Relaxed point defects in TiN (Fm-3m)

Each is one defect in a periodic cell, named by the atoms that it adds and removes. Nearby atoms may have rearranged, and its site needn't be the most stable one. Unless it was free, the lattice is the bulk crystal's, which may come from another functional.

Cd in place of one Ti atom (CdN36Ti35), relaxed in r2SCAN:
72
Lattice="0 -4.2324 8.4648 8.4648 0 4.2324 -4.2324 8.4648 0" pbc="T T T"
Cd 0 0 0
N -2.116 4.232 0
Ti 2.136 0.002 2.128
N 4.232 0 2.116
Ti -0.005 2.129 2.137
N 2.113 2.117 2.117
Ti -2.11 4.231 2.111
N 0.003 4.237 2.117
Ti 2.116 4.232 2.116
N -2.116 6.348 2.117
Ti 0.002 6.353 2.123
N -0.004 0 2.238
N 0 -2.116 4.232
N 2.09 -0.002 4.238
Ti 4.182 0.004 4.236
N 6.227 -0.004 4.233
Ti -2.116 2.116 4.232
N -0.003 2.118 4.238
Ti 2.112 2.118 4.226
N 4.226 2.09 4.231
Ti 6.337 2.136 4.235
N -2.115 4.23 4.227
Ti 0 4.232 4.232
N 2.114 4.226 4.23
Ti 4.229 4.182 4.236
N 4.232 6.227 4.229
Ti -2.121 6.342 4.234
N -0.005 6.347 4.235
Ti 2.103 6.328 4.227
Ti 0.004 0.003 4.283
Ti 0.002 -2.104 6.329
Ti 4.232 -2.116 6.349
N -2.115 2.119 6.348
Ti -0.007 2.121 6.347
N 2.116 2.116 6.349
Ti 4.239 2.112 6.35
N 6.348 2.113 6.349
Ti -2.096 4.238 6.336
N 0.006 4.235 6.347
Ti 2.115 4.239 6.344
N 4.234 4.226 6.323
N 2.116 6.348 6.346
N 2.117 -2.115 6.351
N -0.002 0.006 6.375
Ti 2.118 -0.007 6.353
N 4.226 -0.003 6.35
Ti 6.328 -0.005 6.361
Ti 4.23 6.337 6.368
Ti 4.228 4.229 8.415
Ti 2.129 -2.096 8.47
N 4.237 -2.115 8.462
Ti 6.353 -2.11 8.463
N 0 -1.995 8.469
N 2.118 0.006 8.467
Ti 4.232 0 8.465
N 6.347 0.003 8.47
Ti 0.003 0.05 8.461
Ti -2.104 2.097 8.463
N 0.006 2.142 8.466
Ti 2.121 2.115 8.471
N 4.235 2.114 8.459
N -1.995 4.236 8.465
Ti 0.05 4.228 8.462
N 2.142 4.234 8.459
N 4.236 4.232 10.46
Ti 4.231 -2.121 10.574
N 6.348 -2.116 10.581
N 4.23 -0.005 10.58
Ti 6.342 0.002 10.586
N 2.119 2.116 10.58
Ti 4.238 2.103 10.56
Ti 2.097 4.23 10.569
